Relaxed crystal structures

Cs2AgTaS4 (Fddd), relaxed in r2SCAN+rVV10:
{"group": "Fddd", "origin": 2, "cell": {"a": 5.954, "b": 14.031, "c": 24.372}, "sites": [["Cs", "16g", 0.125, 0.125, 0.4452], ["Ag", "8a", 0.125, 0.125, 0.125], ["Ta", "8b", 0.125, 0.125, 0.625], ["S", "32h", 0.0907, 0.2789, 0.9297]]}

RbAg2SbS4 (P3221), relaxed in r2SCAN+rVV10:
{"group": "P3_221", "cell": {"a": 6.617, "c": 16.616}, "sites": [["Rb", "3a", 0.4462, 0, "2/3"], ["Ag", "6c", 0.0952, 0.3912, 0.5719], ["Sb", "3b", 0.2795, 0, "1/6"], ["S", "6c", 0.0189, 0.4969, 0.948], ["S", "6c", 0.0948, 0.7605, 0.5071]]}

Cs2AgNbS4 (Fddd), relaxed in r2SCAN+rVV10:
{"group": "Fddd", "origin": 2, "cell": {"a": 5.934, "b": 14.034, "c": 24.375}, "sites": [["Cs", "16g", 0.125, 0.125, 0.4453], ["Ag", "8a", 0.125, 0.125, 0.125], ["Nb", "8b", 0.125, 0.125, 0.625], ["S", "32h", 0.0924, 0.2786, 0.9297]]}

Cs2AgVS4 (Fddd), relaxed in r2SCAN+rVV10:
{"group": "Fddd", "origin": 2, "cell": {"a": 5.812, "b": 13.916, "c": 23.981}, "sites": [["Cs", "16g", 0.125, 0.125, 0.4448], ["Ag", "8a", 0.125, 0.125, 0.125], ["V", "8b", 0.125, 0.125, 0.625], ["S", "32h", 0.0799, 0.2823, 0.9283]]}

Rb2AgTaS4 (Fddd), relaxed in r2SCAN+rVV10:
{"group": "Fddd", "origin": 2, "cell": {"a": 5.923, "b": 13.451, "c": 23.282}, "sites": [["Rb", "16g", 0.125, 0.125, 0.4443], ["Ag", "8a", 0.125, 0.125, 0.125], ["Ta", "8b", 0.125, 0.125, 0.625], ["S", "32h", 0.09, 0.274, 0.9322]]}

Ag2ZnSiS4 (Pc), relaxed in r2SCAN+rVV10:
{"group": "Pc", "cell": {"a": 6.406, "b": 6.511, "c": 10.112, "beta": 128.83}, "sites": [["Ag", "2a", 0, 0.1542, 0], ["Ag", "2a", 0.2307, 0.3195, 0.7457], ["Zn", "2a", 0.7409, 0.3141, 0.2409], ["Si", "2a", 0.4971, 0.1835, 0.4941], ["S", "2a", 0.1518, 0.1993, 0.4806], ["S", "2a", 0.4085, 0.3168, 0.2717], ["S", "2a", 0.6119, 0.1281, 0.0056], ["S", "2a", 0.8169, 0.34, 0.7191]]}
